Relaxed structures: MoSi2N4 on GaSe

In the stack, the two sheets are strained by up to about 3% to share a cell.

The stack (Ga8Mo7N28Se8Si14), relaxed in r2SCAN+rVV10:
65
Lattice="7.5761 0 0 -3.7881 6.5611 0 0 0 29.151" pbc="T T F"
Se 0 2.187 7.016
Se 3.788 2.187 7.016
Se -1.894 5.467 7.016
Se 1.894 5.467 7.015
Ga 0 0 8.164
Ga 3.788 0 8.164
Ga -1.894 3.281 8.164
Ga 1.894 3.281 8.164
Ga 0 0 10.597
Ga -1.893 3.28 10.597
Ga 1.893 3.281 10.597
Ga 0 6.56 10.595
Se 0 2.186 11.748
Se 3.786 2.186 11.742
Se -1.891 5.469 11.746
Se 1.894 5.469 11.747
N 6.262 0.483 15.178
N 1.394 1.419 15.177
N 4.1 2.358 15.192
N -0.774 3.297 15.18
N 1.933 4.229 15.181
N -2.94 5.169 15.183
N -0.23 6.107 15.177
Si 4.64 0.795 15.686
Si -0.231 1.733 15.683
Si 2.475 2.669 15.688
Si 5.181 3.608 15.69
Si 0.31 4.544 15.685
Si 3.014 5.481 15.685
Si -1.855 6.418 15.684
N 4.64 0.794 17.418
N -0.231 1.732 17.415
N 2.474 2.669 17.419
N 5.181 3.608 17.42
N 0.31 4.544 17.417
N 3.015 5.481 17.417
N -1.855 6.419 17.416
Mo 0.31 0.17 18.671
Mo 3.016 1.107 18.672
Mo 5.722 2.044 18.672
Mo 0.851 2.982 18.672
Mo 3.557 3.919 18.672
Mo -1.313 4.857 18.672
Mo 1.392 5.794 18.672
N 4.639 0.795 19.926
N -0.231 1.732 19.925
N 2.475 2.669 19.926
N 5.181 3.607 19.926
N 0.31 4.544 19.926
N 3.016 5.481 19.926
N -1.855 6.419 19.926
Si 4.639 0.795 21.659
Si -0.231 1.732 21.658
Si 2.475 2.67 21.659
Si 5.181 3.607 21.659
Si 0.31 4.544 21.658
Si 3.015 5.481 21.658
Si -1.855 6.419 21.659
N 6.262 0.482 22.164
N 1.392 1.42 22.165
N 4.098 2.358 22.164
N -0.772 3.294 22.165
N 1.933 4.232 22.165
N -2.937 5.169 22.165
N -0.231 6.106 22.164
